Relaxed structures: Ia-3 In2O3(100) on P4/nmm NaMgAs(001)

1 cell of In2O3(100) on 5 of NaMgAs(001), with [010] along [120]; the film is strained by −3.8% and −3.8% in the plane and +3.8% along its normal. The learned potential PET-MAD placed the film on the substrate, for up to three pairs of terminations. DFT then relaxed up to 6 Å on each side of the interface, with the rest of the substrate held and the rest of the film rigid, and the same atoms of each slab alone.

The interface (30 As, 64 In, 30 Mg, 30 Na and 96 O atoms), relaxed in r2SCAN+rVV10:
250
Lattice="4.3654 8.7307 0 -8.7307 4.3654 0 0 0 56" pbc="T T F"
Na -4.372 2.186 6.883
Na -0.007 2.186 6.883
Na -4.372 6.552 6.883
Na -0.007 6.552 6.883
Na -4.372 10.917 6.883
As -6.559 4.369 7.804
As -2.193 4.369 7.804
As 2.172 4.369 7.804
As -2.193 8.734 7.804
As 2.172 8.734 7.804
Mg -2.192 2.184 9.363
Mg -4.378 4.365 9.361
Mg -0.012 4.365 9.361
Mg -6.558 6.549 9.363
Mg -2.192 6.549 9.363
Mg 2.173 6.549 9.363
Mg -4.378 8.73 9.361
Mg -0.012 8.73 9.361
Mg 4.353 8.73 9.361
Mg -2.192 10.915 9.363
As -0.008 2.185 10.891
As -4.373 6.55 10.891
As -0.008 6.55 10.891
As -4.373 10.916 10.891
As -0.008 10.916 10.891
Na -6.548 4.365 11.906
Na -2.183 4.365 11.906
Na 2.183 4.365 11.906
Na -2.183 8.731 11.906
Na 2.183 8.731 11.906
Na -4.365 2.183 13.815
Na 0 2.183 13.815
Na -4.365 6.548 13.815
Na 0 6.548 13.815
Na -4.365 10.913 13.815
As -6.548 4.365 14.859
As -2.183 4.365 14.859
As 2.183 4.365 14.859
As -2.183 8.731 14.859
As 2.183 8.731 14.859
Mg 0 0 16.402
Mg -2.183 2.183 16.402
Mg -4.365 4.365 16.402
Mg 0 4.365 16.402
Mg -6.548 6.548 16.402
Mg -2.183 6.548 16.402
Mg 2.183 6.548 16.402
Mg -4.365 8.731 16.402
Mg 0 8.731 16.402
Mg -2.183 10.913 16.402
As -4.365 2.183 17.945
As 0 2.183 17.945
As -4.365 6.548 17.945
As 0 6.548 17.945
As -4.365 10.913 17.945
Na -6.548 4.365 18.99
Na -2.183 4.365 18.99
Na 2.183 4.365 18.99
Na -2.183 8.731 18.99
Na 2.183 8.731 18.99
Na -4.365 2.183 20.898
Na 0 2.183 20.898
Na -4.365 6.548 20.898
Na 0 6.548 20.898
Na -4.365 10.913 20.898
As -2.221 8.752 21.843
As -6.588 4.393 21.885
As -6.514 8.775 21.919
As 2.257 8.751 22.013
As -2.156 4.212 22.062
Mg -2.344 10.94 23.329
Mg -2.179 6.537 23.381
Mg -6.447 6.569 23.385
Mg 0.007 8.68 23.394
Mg 0.005 0.145 23.476
Mg -4.424 4.345 23.538
Mg 0.066 4.383 23.468
Mg 2.167 6.576 23.468
Mg -4.341 8.737 23.453
Mg -2.202 2.488 24.272
As -4.361 6.631 24.819
As -0.361 10.748 24.765
As 0.008 6.522 24.886
As 0.367 2.159 25.13
As -4.352 11.031 25.157
O -2.411 3.437 26.034
Na -2.484 5.634 26.357
Na 2.021 8.156 26.748
Na 1.857 5.149 26.798
In -8.004 4.563 26.961
In -3.966 2.367 27.144
Na -5.854 7.047 27.154
In -3.255 9.974 27.339
In -0.932 3.383 27.438
Na -0.606 7.483 27.454
O -0.582 1.337 28.181
O -5.053 9.048 28.172
O 0.741 9.281 28.207
O -1.415 10.95 28.183
O -6.495 5.249 28.307
O -1.529 5.469 28.3
O 1.474 6.669 28.349
O 0.79 3.824 28.507
O -2.426 8.409 28.519
O -3.938 11.715 28.475
O -2.697 3.027 28.752
In 3.158 6.437 29.537
In -2.098 1.169 29.642
In -6.481 3.537 29.642
In 0.161 5.631 29.609
In 1.035 2.105 29.681
In -4.14 8.006 29.731
In -0.852 9.312 29.664
In -2.863 4.796 29.788
O -4.589 4.047 30.693
O -6.029 7.346 30.679
O -0.594 7.475 30.677
O 3.005 8.194 30.716
O -0.648 2.121 31.024
O -3.471 6.494 30.997
O -4.454 9.61 31.04
O -1.872 10.614 31.039
O -7.171 4.876 31.122
O -1.24 4.85 31.113
O 1.63 5.871 31.119
O 0.755 9.79 31.13
In -5.333 5.686 31.929
In 1.208 7.825 31.926
In -0.19 0.352 32.279
In -4.533 2.551 32.279
In -1.736 6.633 32.282
In -6.135 8.813 32.282
In -0.956 3.468 32.645
In -3.15 10.059 32.635
O -2.797 2.671 33.459
O -4.979 4.324 33.523
O 0.86 4.311 33.458
O -5.69 7.023 33.524
O -0.081 7.333 33.524
O -2.708 8.083 33.458
O 2.509 8.379 33.525
O -3.595 11.993 33.458
O -0.224 1.83 33.865
O -1.713 5.151 33.865
O -4.927 9.636 33.865
O -1.375 10.441 33.864
In -2.06 1.308 34.911
In -6.425 3.491 34.911
In -3.306 4.275 34.912
In 0.124 5.674 34.912
In -7.362 7.071 34.913
In -4.242 7.856 34.912
In -1.123 8.642 34.913
In -5.178 11.437 34.912
O -7.11 5.271 35.959
O -3.559 6.075 35.96
O 1.959 6.197 35.959
O 0.47 9.516 35.959
O -2.263 2.967 36.301
O 0.326 4.014 36.298
O -2.796 8.689 36.3
O -3.506 11.388 36.3
O -4.891 3.718 36.365
O -0.615 7.036 36.366
O -5.778 7.628 36.365
O 3.043 8.677 36.365
In -5.334 5.673 37.207
In 1.215 7.856 37.206
In -3.949 2.251 37.546
In -8.314 4.433 37.547
In 2.014 4.731 37.545
In -2.353 6.913 37.546
In -0.967 3.49 37.886
In -3.151 10.039 37.887
O -0.525 1.535 38.727
O -1.412 5.445 38.727
O -4.98 9.219 38.727
O -1.322 10.859 38.727
O -6.629 5.151 38.793
O -4.039 6.197 38.793
O 1.569 6.506 38.792
O 0.858 9.206 38.792
O -2.744 3.088 39.134
O 0.808 3.893 39.132
O -2.406 8.379 39.133
O -3.896 11.699 39.134
In -2.059 1.308 40.18
In -6.424 3.491 40.181
In -2.995 4.889 40.181
In 0.124 5.673 40.18
In -7.671 6.459 40.181
In -4.242 7.857 40.18
In -0.814 9.254 40.181
In -5.488 10.823 40.18
O -4.589 4.014 41.227
O -6.078 7.333 41.228
O -0.561 7.453 41.227
O 2.989 8.258 41.228
O -0.613 2.141 41.569
O -1.323 4.84 41.569
O -7.163 4.853 41.634
O 1.657 5.901 41.634
O -3.505 6.494 41.633
O -4.446 9.515 41.569
O 0.77 9.811 41.634
O -1.857 10.563 41.567
In 1.244 7.841 42.445
In -5.36 5.707 42.501
In -0.135 0.311 42.83
In -4.505 2.578 42.79
In -1.83 6.696 42.789
In -6.102 8.768 42.813
In -1.02 3.434 43.11
In -3.189 10.123 43.186
O 0.812 4.165 43.819
O -5.061 4.297 43.986
O -0.114 7.307 44.016
O 2.55 8.311 44.033
O -2.765 2.697 44.122
O -5.609 7.065 44.127
O -2.697 8.194 44.103
O -3.525 12.048 44.135
O -1.736 5.195 44.333
O -1.322 10.502 44.306
O -0.204 1.762 44.424
O -5.047 9.679 44.367
In 0.15 5.536 45.135
In -3.455 4.49 45.261
In -0.946 8.779 45.269
In -1.945 1.189 45.441
In -7.25 6.895 45.429
In -5.095 11.423 45.59
In -6.378 3.285 45.735
In -4.032 8.375 45.848
O 1.684 6.286 46.313
O -3.503 6.342 46.4
O 0.62 9.609 46.398
O 0.112 3.871 46.508
O -3.391 10.45 46.466
O -6.85 5.239 46.639
O -4.57 3.687 46.816
O 3.006 8.555 47.011
O -5.749 7.885 47.207
O -1.218 8.004 47.248
In 0.991 7.947 47.54
In -5.1 5.61 47.671
In 1.465 4.781 47.802
In -2.038 6.367 48.177
O 0.275 6.257 48.739
O -3.69 5.8 49.166

The strained slab of Ia-3 In2O3(100) alone (64 In and 96 O atoms), relaxed in r2SCAN+rVV10:
160
Lattice="4.3654 8.7307 0 -8.7307 4.3654 0 0 0 38.4" pbc="T T F"
O -2.391 2.887 7.637
O -3.483 11.541 7.631
In -3.741 2.022 8.838
In -7.993 4.411 8.83
In -1.118 3.573 9.077
In -3.298 10.112 9.077
O -0.48 1.451 9.724
O -1.224 10.877 9.74
O -1.656 5.521 9.913
O -5.179 9.366 9.907
O -6.419 5.236 9.984
O 0.913 8.987 9.98
O 0.615 3.97 10.175
O -2.576 8.489 10.178
O -2.708 2.989 10.464
O -3.8 11.736 10.456
In -7.636 6.533 11.189
In -0.85 9.186 11.194
In -2.005 1.179 11.296
In -6.3 3.526 11.304
In -0.027 5.63 11.262
In -4.289 8.002 11.263
In -2.961 4.842 11.372
In -5.431 10.818 11.365
O -6.08 7.388 12.311
O -0.605 7.428 12.315
O -4.546 4.038 12.401
O 2.999 8.203 12.4
O -0.577 2.129 12.64
O 1.601 5.897 12.594
O -3.533 6.538 12.598
O -1.827 10.543 12.644
O 0.773 9.767 12.749
O -1.351 4.845 12.767
O -7.129 4.886 12.752
O -4.463 9.535 12.765
In -5.348 5.701 13.572
In 1.186 7.853 13.573
In -0.133 0.378 13.911
In -4.521 2.508 13.91
In -1.801 6.628 13.919
In -6.16 8.825 13.917
In -0.971 3.46 14.264
In -3.128 10.062 14.264
O -2.801 2.676 15.094
O 0.857 4.315 15.094
O -2.712 8.087 15.094
O -3.598 11.998 15.094
O -4.982 4.328 15.159
O -5.693 7.027 15.16
O -0.084 7.338 15.16
O 2.505 8.384 15.16
O -0.227 1.835 15.501
O -1.717 5.156 15.501
O -4.931 9.64 15.501
O -1.378 10.445 15.499
In -2.063 1.313 16.547
In -6.428 3.495 16.547
In -3.309 4.28 16.547
In 0.121 5.678 16.548
In -7.365 7.075 16.548
In -4.246 7.86 16.547
In -1.126 8.646 16.549
In -5.181 11.441 16.548
O -7.113 5.275 17.595
O -3.563 6.08 17.596
O 1.956 6.201 17.595
O 0.467 9.521 17.595
O -2.267 2.972 17.936
O 0.322 4.019 17.934
O -2.799 8.694 17.936
O -3.509 11.392 17.936
O -4.894 3.723 18.001
O -0.619 7.04 18.001
O -5.781 7.633 18.001
O 3.04 8.682 18.001
In -5.337 5.678 18.843
In 1.212 7.861 18.841
In -3.953 2.256 19.182
In -8.318 4.438 19.182
In 2.01 4.736 19.18
In -2.356 6.917 19.182
In -0.97 3.494 19.522
In -3.154 10.044 19.523
O -0.529 1.539 20.362
O -6.632 5.155 20.428
O -1.415 5.45 20.362
O -4.043 6.201 20.429
O 1.566 6.511 20.427
O -4.984 9.224 20.363
O 0.855 9.21 20.428
O -1.326 10.864 20.362
O -2.748 3.092 20.769
O 0.804 3.897 20.768
O -2.41 8.383 20.769
O -3.899 11.704 20.769
In -2.063 1.312 21.816
In -6.428 3.496 21.816
In -2.999 4.893 21.816
In 0.12 5.678 21.815
In -7.674 6.463 21.817
In -4.246 7.861 21.815
In -0.817 9.258 21.817
In -5.492 10.828 21.816
O -4.592 4.019 22.863
O -6.082 7.338 22.863
O -0.565 7.458 22.863
O 2.986 8.263 22.864
O -0.617 2.146 23.204
O -1.327 4.844 23.204
O -4.45 9.52 23.205
O -1.86 10.567 23.203
O -7.167 4.858 23.27
O 1.654 5.905 23.27
O -3.508 6.499 23.269
O 0.767 9.816 23.269
In -5.363 5.711 24.136
In 1.241 7.846 24.081
In -4.509 2.582 24.426
In -1.833 6.7 24.424
In -6.106 8.773 24.449
In -0.138 0.315 24.465
In -1.024 3.438 24.746
In -3.193 10.128 24.822
O 0.808 4.169 25.454
O -5.064 4.301 25.621
O -0.117 7.311 25.652
O -2.7 8.199 25.739
O 2.546 8.315 25.668
O -2.768 2.702 25.758
O -5.612 7.07 25.762
O -3.529 12.053 25.77
O -1.326 10.506 25.942
O -1.739 5.2 25.969
O -5.051 9.684 26.003
O -0.208 1.766 26.06
In 0.146 5.54 26.77
In -3.458 4.494 26.897
In -0.95 8.784 26.904
In -1.948 1.194 27.076
In -7.254 6.899 27.065
In -5.098 11.427 27.226
In -6.381 3.29 27.37
In -4.035 8.38 27.483
O 1.68 6.291 27.949
O -3.507 6.347 28.036
O 0.616 9.613 28.033
O 0.108 3.875 28.144
O -3.395 10.455 28.101
O -6.853 5.244 28.275
O -4.573 3.692 28.452
O 3.002 8.559 28.646
O -5.752 7.89 28.843
O -1.221 8.009 28.883
In 0.988 7.952 29.176
In -5.103 5.615 29.306
In 1.461 4.786 29.438
In -2.042 6.372 29.813
O 0.272 6.261 30.374
O -3.693 5.805 30.802

The interface (30 As, 64 In, 30 Mg, 30 Na and 96 O atoms), relaxed in r2SCAN+rVV10:
250
Lattice="4.3654 8.7307 0 -8.7307 4.3654 0 0 0 56" pbc="T T F"
Na -4.372 2.186 6.73
Na -0.007 2.186 6.73
Na -4.372 6.552 6.73
Na -0.007 6.552 6.73
Na -4.372 10.917 6.73
As -6.559 4.369 7.65
As -2.193 4.369 7.65
As 2.172 4.369 7.65
As -2.193 8.734 7.65
As 2.172 8.734 7.65
Mg -2.192 2.184 9.21
Mg -4.378 4.365 9.208
Mg -0.012 4.365 9.208
Mg -6.558 6.549 9.21
Mg -2.192 6.549 9.21
Mg 2.173 6.549 9.21
Mg -4.378 8.73 9.208
Mg -0.012 8.73 9.208
Mg 4.353 8.73 9.208
Mg -2.192 10.915 9.21
As -0.008 2.185 10.738
As -4.373 6.55 10.738
As -0.008 6.55 10.738
As -4.373 10.916 10.738
As -0.008 10.916 10.738
Na -6.548 4.365 11.752
Na -2.183 4.365 11.752
Na 2.183 4.365 11.752
Na -2.183 8.731 11.752
Na 2.183 8.731 11.752
Na -4.365 2.183 13.661
Na 0 2.183 13.661
Na -4.365 6.548 13.661
Na 0 6.548 13.661
Na -4.365 10.913 13.661
As -6.548 4.365 14.706
As -2.183 4.365 14.706
As 2.183 4.365 14.706
As -2.183 8.731 14.706
As 2.183 8.731 14.706
Mg 0 0 16.249
Mg -2.183 2.183 16.249
Mg -4.365 4.365 16.249
Mg 0 4.365 16.249
Mg -6.548 6.548 16.249
Mg -2.183 6.548 16.249
Mg 2.183 6.548 16.249
Mg -4.365 8.731 16.249
Mg 0 8.731 16.249
Mg -2.183 10.913 16.249
As -4.365 2.183 17.791
As 0 2.183 17.791
As -4.365 6.548 17.791
As 0 6.548 17.791
As -4.365 10.913 17.791
Na -6.548 4.365 18.836
Na -2.183 4.365 18.836
Na 2.183 4.365 18.836
Na -2.183 8.731 18.836
Na 2.183 8.731 18.836
Na -4.365 2.183 20.745
Na 0 2.183 20.745
Na -4.365 6.548 20.745
Na 0 6.548 20.745
Na -4.365 10.913 20.745
As -6.552 4.2 21.739
As 2.197 4.405 21.697
As 2.251 8.617 21.775
As -2.059 8.752 21.794
As -2.207 4.379 22.018
Mg -6.592 6.434 23.102
Mg -4.318 8.82 23.134
Mg 0.122 8.59 23.296
Mg -4.288 13.036 23.276
Mg -2.113 2.022 23.351
Mg 0.082 4.305 23.383
Mg 2.241 6.469 23.355
Mg -2.039 6.62 23.419
Mg -2.002 10.936 23.401
Mg -3.74 4.206 24.359
As -4.42 6.631 24.404
As 0.083 2.092 24.7
As 0.19 6.523 24.933
As 0.052 10.486 24.942
As -4.341 10.785 25.056
O -3.045 4.34 26.18
O -4.824 7.03 26.17
Na -0.93 4.721 26.788
Na -8.364 4.726 26.93
Na -7.064 7.314 26.852
In 2.113 7.113 26.978
Na -1.995 11.09 27.018
In -4.604 8.918 27.056
In -2.998 2.432 27.179
Na -1.004 8.079 27.223
In -4.056 5.54 27.555
O 2.203 5.086 27.766
O -1.034 2.216 27.921
O -6.114 4.725 28.238
O -0.267 10.277 28.347
O -2.104 6.299 28.357
O -3.135 9.522 28.392
O 3.653 7.911 28.509
O 0.77 7.308 28.634
O -4.781 7.224 28.739
O -3.445 3.904 28.832
In -0.894 1.088 29.667
In -5.209 3.26 29.72
In 1.395 5.564 29.721
In -2.981 7.727 29.748
In -6.28 6.236 29.824
In 0.416 8.985 29.844
In -4.252 10.785 29.764
In -1.879 4.757 29.873
O -1.522 2.92 30.826
O -6.71 8.082 30.759
O -1.191 8.189 30.831
O -2.665 11.582 30.774
O -8.019 5.696 31.021
O -0.179 5.286 31.104
O 2.795 6.343 31.106
O 2.107 9.039 31.111
O -5.361 4.92 31.175
O -2.843 6.091 31.198
O -3.758 9.112 31.18
O -0.12 10.655 31.23
In 0.263 3.3 32.013
In -1.94 9.874 32.061
In -2.735 2.096 32.392
In -7.09 4.284 32.386
In -1.122 6.734 32.405
In -5.486 8.921 32.377
In 2.444 7.689 32.738
In -4.106 5.507 32.765
O -1.033 2.802 33.625
O -3.664 3.555 33.56
O 1.553 3.853 33.625
O 0.612 6.874 33.559
O -4.546 7.466 33.56
O -1.564 8.526 33.626
O -2.281 11.225 33.626
O -4.458 12.876 33.559
O -5.88 5.11 33.966
O -2.33 5.911 33.967
O 1.699 9.356 33.965
O -5.545 10.396 33.967
In -0.832 1.146 35.012
In -5.196 3.328 35.013
In -2.076 4.111 35.013
In 1.351 5.51 35.013
In -6.136 6.909 35.014
In -3.014 7.694 35.013
In 0.108 8.477 35.014
In -3.953 11.276 35.014
O -0.483 4.989 36.061
O -7.728 6.031 36.06
O -3.697 9.476 36.06
O -0.148 10.276 36.061
O -3.747 4.16 36.402
O -4.463 6.86 36.4
O 1.15 7.168 36.401
O 3.734 8.219 36.401
O -1.57 2.509 36.467
O -1.481 7.92 36.467
O -6.64 8.511 36.467
O -2.364 11.832 36.466
In 0.26 3.328 37.308
In -1.923 9.877 37.307
In -3.309 2.382 37.648
In -7.675 4.565 37.648
In -0.537 6.457 37.647
In -4.903 8.641 37.646
In -4.107 5.512 37.987
In 2.443 7.694 37.989
O -5.936 4.691 38.828
O -2.276 6.328 38.828
O 2.002 9.648 38.828
O -5.846 10.104 38.828
O 0.619 1.978 38.894
O -0.098 4.677 38.894
O -3.216 9.35 38.893
O -0.63 10.401 38.894
O -3.362 3.848 39.235
O -4.849 7.173 39.233
O 0.668 7.293 39.235
O -4.513 12.459 39.235
In -0.832 1.146 40.282
In -5.197 3.328 40.282
In -1.771 4.728 40.282
In 1.352 5.511 40.281
In -6.44 6.295 40.283
In -3.014 7.694 40.281
In 0.412 9.092 40.282
In -4.258 10.659 40.282
O -1.514 2.928 41.329
O -6.696 8.094 41.329
O -1.18 8.213 41.329
O -2.666 11.537 41.33
O -5.398 4.985 41.67
O -0.181 5.284 41.735
O -8.029 5.738 41.736
O -2.813 6.036 41.67
O 2.801 6.343 41.67
O 2.085 9.043 41.668
O -3.753 9.057 41.735
O -0.092 10.694 41.735
In 0.26 3.329 42.543
In -1.923 9.876 42.557
In -2.713 2.098 42.9
In -7.12 4.285 42.924
In -1.091 6.737 42.923
In -5.497 8.923 42.901
In 2.442 7.694 43.235
In -4.105 5.511 43.275
O -1.019 2.739 44.074
O 1.54 3.914 44.075
O 0.649 6.84 44.087
O 4.236 8.546 44.088
O -3.627 3.582 44.2
O -4.58 7.44 44.2
O -1.522 8.526 44.165
O -2.322 11.226 44.166
O 1.671 9.365 44.436
O -5.516 10.386 44.436
O -5.846 5.084 44.577
O -2.363 5.939 44.576
In -5.232 3.247 45.504
In -1.872 4.069 45.469
In -6.335 6.953 45.473
In -2.978 7.776 45.506
In 0.185 8.445 45.519
In -4.03 11.308 45.517
In -1.009 1.127 45.665
In 1.528 5.528 45.662
O -0.351 4.985 46.471
O -7.856 6.035 46.47
O -3.611 9.5 46.466
O -0.229 10.255 46.469
O -1.725 2.639 46.948
O 1.129 7.263 46.903
O 3.759 8.121 46.903
O -6.484 8.385 46.95
O -1.708 7.808 47.336
O -2.136 11.95 47.337
In -1.923 9.88 47.557
In 0.258 3.328 47.993
In -7.877 4.632 48.08
In -0.332 6.39 48.077
O 0.694 1.768 49.323
O -0.188 4.888 49.322

The strained slab of Ia-3 In2O3(100) alone (64 In and 96 O atoms), relaxed in r2SCAN+rVV10:
160
Lattice="4.3654 8.7307 0 -8.7307 4.3654 0 0 0 38.4" pbc="T T F"
O -3.635 3.937 7.535
O -4.527 7.058 7.535
In -3.488 2.433 8.771
In -4.081 5.497 8.844
In -4.681 8.56 8.772
In 2.454 7.677 9.257
O 2.676 5.606 9.516
O 2.246 9.75 9.516
O -6.024 4.817 9.895
O -2.135 6.18 9.895
O -3.209 9.438 9.94
O -0.594 10.288 9.94
O -3.453 3.798 10.401
O -4.714 7.195 10.401
O 0.791 7.309 10.393
O -4.605 12.41 10.388
In -5.349 3.291 11.177
In -2.819 7.703 11.177
In -0.854 1.041 11.337
In 1.415 5.585 11.34
In 0.36 9.116 11.325
In -4.164 10.61 11.325
In -1.95 4.754 11.374
In -6.217 6.239 11.374
O -1.449 2.885 12.272
O -6.719 8.107 12.273
O -1.129 8.193 12.408
O -2.674 11.531 12.407
O -0.194 5.247 12.646
O -7.976 5.744 12.644
O 2.859 6.323 12.693
O 2.067 9.034 12.692
O -5.366 4.913 12.772
O -2.802 6.08 12.771
O -3.696 9.009 12.768
O -0.108 10.716 12.768
In 0.281 3.313 13.564
In -1.902 9.862 13.607
In -2.733 2.09 13.917
In -7.06 4.264 13.938
In -1.109 6.728 13.938
In -5.435 8.903 13.918
In -4.084 5.497 14.3
In 2.463 7.679 14.285
O -3.643 3.541 15.112
O 0.633 6.86 15.112
O -4.526 7.452 15.112
O -4.437 12.862 15.112
O -1.012 2.788 15.177
O 1.574 3.838 15.178
O -1.543 8.512 15.178
O -2.26 11.211 15.178
O -5.86 5.096 15.518
O -2.309 5.897 15.519
O 1.719 9.341 15.517
O -5.524 10.382 15.519
In -0.811 1.131 16.565
In -5.176 3.314 16.565
In -2.055 4.097 16.565
In 1.372 5.496 16.565
In -6.115 6.895 16.566
In -2.993 7.68 16.566
In 0.129 8.463 16.566
In -3.932 11.262 16.566
O -0.462 4.975 17.613
O -7.707 6.017 17.613
O -3.676 9.462 17.612
O -0.127 10.262 17.613
O -1.549 2.495 18.019
O -3.726 4.146 17.954
O -4.442 6.846 17.952
O 1.171 7.154 17.953
O -1.46 7.906 18.019
O 3.755 8.204 17.954
O -6.62 8.497 18.019
O -2.343 11.818 18.018
In 0.281 3.314 18.86
In -1.902 9.863 18.859
In -3.288 2.368 19.2
In -7.654 4.551 19.2
In -0.516 6.442 19.199
In -4.882 8.627 19.198
In -4.086 5.497 19.54
In 2.464 7.68 19.541
O 0.64 1.964 20.446
O -5.915 4.677 20.38
O -0.077 4.663 20.447
O -2.255 6.314 20.38
O -3.195 9.336 20.445
O 2.022 9.634 20.38
O -5.825 10.089 20.38
O -0.609 10.386 20.446
O -3.341 3.834 20.787
O -4.829 7.159 20.785
O 0.688 7.279 20.787
O -4.492 12.445 20.787
In -0.811 1.132 21.834
In -5.176 3.313 21.834
In -1.75 4.714 21.834
In 1.373 5.497 21.833
In -6.419 6.28 21.835
In -2.994 7.679 21.833
In 0.433 9.078 21.834
In -4.237 10.645 21.834
O -1.493 2.914 22.881
O -6.675 8.079 22.881
O -1.159 8.199 22.881
O -2.645 11.523 22.882
O -5.377 4.971 23.222
O -2.793 6.022 23.222
O 2.822 6.329 23.223
O 2.106 9.029 23.22
O -0.16 5.27 23.287
O -8.008 5.723 23.288
O -3.732 9.043 23.287
O -0.071 10.68 23.287
In 0.281 3.315 24.095
In -1.902 9.862 24.109
In -2.693 2.083 24.453
In -7.099 4.271 24.476
In -1.07 6.723 24.475
In -5.476 8.909 24.453
In -4.084 5.497 24.828
In 2.463 7.68 24.787
O -0.998 2.725 25.625
O 1.561 3.9 25.627
O 0.67 6.826 25.639
O 4.257 8.532 25.64
O -1.501 8.511 25.718
O -2.301 11.212 25.718
O -3.606 3.568 25.753
O -4.559 7.426 25.752
O 1.692 9.351 25.988
O -5.495 10.372 25.988
O -5.825 5.07 26.129
O -2.342 5.924 26.128
In -1.851 4.055 27.021
In -6.314 6.939 27.025
In -5.211 3.233 27.056
In -2.958 7.761 27.058
In 0.206 8.431 27.071
In -4.01 11.294 27.069
In -0.988 1.113 27.217
In 1.549 5.514 27.215
O -0.33 4.971 28.023
O -7.835 6.021 28.022
O -3.59 9.486 28.018
O -0.208 10.241 28.021
O -1.704 2.624 28.5
O 1.15 7.249 28.455
O 3.779 8.107 28.455
O -6.464 8.371 28.503
O -1.687 7.793 28.888
O -2.115 11.936 28.889
In -1.902 9.866 29.109
In 0.279 3.314 29.545
In -7.857 4.618 29.632
In -0.311 6.376 29.629
O 0.714 1.754 30.875
O -0.167 4.873 30.874
